Relaxed crystal structures

LaEuRu6B4 (Pmmm), relaxed in r2SCAN:
{"group": "Pmmm", "cell": {"a": 3.001, "b": 5.566, "c": 9.646}, "sites": [["La", "1a", 0, 0, 0], ["Eu", "1g", 0, 0.5, 0.5], ["Ru", "1d", 0.5, 0, 0.5], ["Ru", "1f", 0.5, 0.5, 0], ["Ru", "4v", 0.5, 0.2544, 0.2541], ["B", "2q", 0, 0, 0.3327], ["B", "2r", 0, 0.5, 0.1663]]}

Ru2Ir2B (P63/mmc), relaxed in r2SCAN:
{"group": "P6_3/mmc", "cell": {"a": 2.753, "c": 18.919}, "sites": [["B", "2c", "1/3", "2/3", 0.25], ["Ru", "4e", 0, 0, 0.1746], ["Ir", "4f", "1/3", "2/3", 0.0593]]}

Ru5Ir3B4 (P-6m2), relaxed in r2SCAN:
{"group": "P-6m2", "cell": {"a": 2.796, "c": 20.188}, "sites": [["Ru", "1a", 0, 0, 0], ["Ru", "2g", 0, 0, 0.1423], ["Ru", "2g", 0, 0, 0.2836], ["B", "2h", "1/3", "2/3", 0.0717], ["B", "2h", "1/3", "2/3", 0.2157], ["Ir", "2h", "1/3", "2/3", 0.391], ["Ir", "1f", "2/3", "1/3", 0.5]]}

Ru2Ir2B3 (R3m), relaxed in r2SCAN:
{"group": "R3m", "cell": {"a": 2.838, "c": 32.7}, "sites": [["Ru", "3a", 0, 0, 0.0441], ["Ru", "3a", 0, 0, 0.9571], ["Ir", "3a", 0, 0, 0.131], ["Ir", "3a", 0, 0, 0.8703], ["B", "3a", 0, 0, 0.6673], ["B", "3a", 0, 0, 0.7559], ["B", "3a", 0, 0, 0.579]]}

Ru2Os2B3 (R3m), relaxed in r2SCAN:
{"group": "R3m", "cell": {"a": 2.846, "c": 32.097}, "sites": [["Ru", "3a", 0, 0, 0.0442], ["Ru", "3a", 0, 0, 0.9558], ["Os", "3a", 0, 0, 0.1328], ["Os", "3a", 0, 0, 0.867], ["B", "3a", 0, 0, 0.6671], ["B", "3a", 0, 0, 0.7563], ["B", "3a", 0, 0, 0.5786]]}

Ru5Ir3B4 (R3m), relaxed in r2SCAN:
{"group": "R3m", "cell": {"a": 2.792, "c": 60.802}, "sites": [["Ru", "3a", 0, 0, 0], ["Ru", "3a", 0, 0, 0.0473], ["Ru", "3a", 0, 0, 0.9527], ["Ru", "3a", 0, 0, 0.0942], ["Ru", "3a", 0, 0, 0.9056], ["B", "3a", 0, 0, 0.6905], ["B", "3a", 0, 0, 0.6429], ["B", "3a", 0, 0, 0.7384], ["B", "3a", 0, 0, 0.5952], ["Ir", "3a", 0, 0, 0.7968], ["Ir", "3a", 0, 0, 0.4997], ["Ir", "3a", 0, 0, 0.2023]]}
